Crystal record: FrCsNaSb (P-3m1)

FrCsNaSb was derived from FrRbNaSb (P-3m1; itself a constructed crystal) by replacing Rb by Cs.

Method
Our DFT code relaxed the cell in HSE06, with our DFT code's soft PAW datasets, plane waves to 480 eV, Gaussian smearing of 0.02 eV. That geometry also served for TASK (VASP). A copy was also relaxed with r2SCAN (our DFT code) and the machine-learned potential PET-MAD-S 1.6+D3(BJ).

Computing times, on virtual CPUs of a shared AMD EPYC server
Method | k-points | One run
HSE06 (our DFT code) | 5×5×2 | 67 s on 4 CPUs
r2SCAN (our DFT code) | 5×5×2 | 46 s on 1 CPU
TASK (VASP) | 5×5×2 | not given
LAK (VASP) | 5×5×2 | not given
B1WC (VASP) | 4×4×2 | not given
PET-MAD-S 1.6+D3(BJ) | n/a | under 1 s on 1 CPU
One run is the wall time to compute the 8-atom cell from scratch, at fixed geometry with those k-points, plus any analysis of its bands, orbitals and charges, which differs between methods. Semilocal runs correct the energies, forces and stresses of B1WC (VASP) for a coarse k-mesh, and a single run's time leaves them out.

Spin-orbit coupling is left out of the properties listed below, though the crystal holds Sb. TASK is a meta-GGA for band gaps, whose exchange depends strongly on the kinetic energy density, with LDA correlation.

Properties
Property | Method and value
Band gap (eV) | HSE06 gives 0.81, r2SCAN gives 0.67, TASK gives 2.02
Formation energy (eV/atom) | HSE06 gives −0.434, r2SCAN gives −0.531, PET-MAD-S 1.6+D3(BJ) gives −0.541
Volume per atom (Å³) | HSE06 gives 47.90, r2SCAN gives 47.49, PET-MAD-S 1.6+D3(BJ) gives 45.34
Bulk modulus (GPa) | HSE06 gives 10, r2SCAN gives 11, PET-MAD-S 1.6+D3(BJ) gives 13
Harmonic-mean electron mass (m_e) | r2SCAN gives 0.160, TASK gives 0.267
Shear modulus (GPa) | HSE06 gives 6, r2SCAN gives 7, PET-MAD-S 1.6+D3(BJ) gives 8

In HSE06 the gap is nearly direct.

Stability
At 0 K, PBEsol in our DFT code finds no imaginary vibration at the zone centre.

Structure
{"space_group": "P-3m1 (No. 164)", "abc_angstrom": [5.784, 5.784, 13.226], "angles": [90, 90, 120], "sites": [["Na", "2c", 0, 0, 0.2585], ["Cs", "2d", 0.3333, 0.6667, 0.413], ["Sb", "2d", 0.6667, 0.3333, 0.259], ["Fr", "2d", 0.3333, 0.6667, 0.0978]]}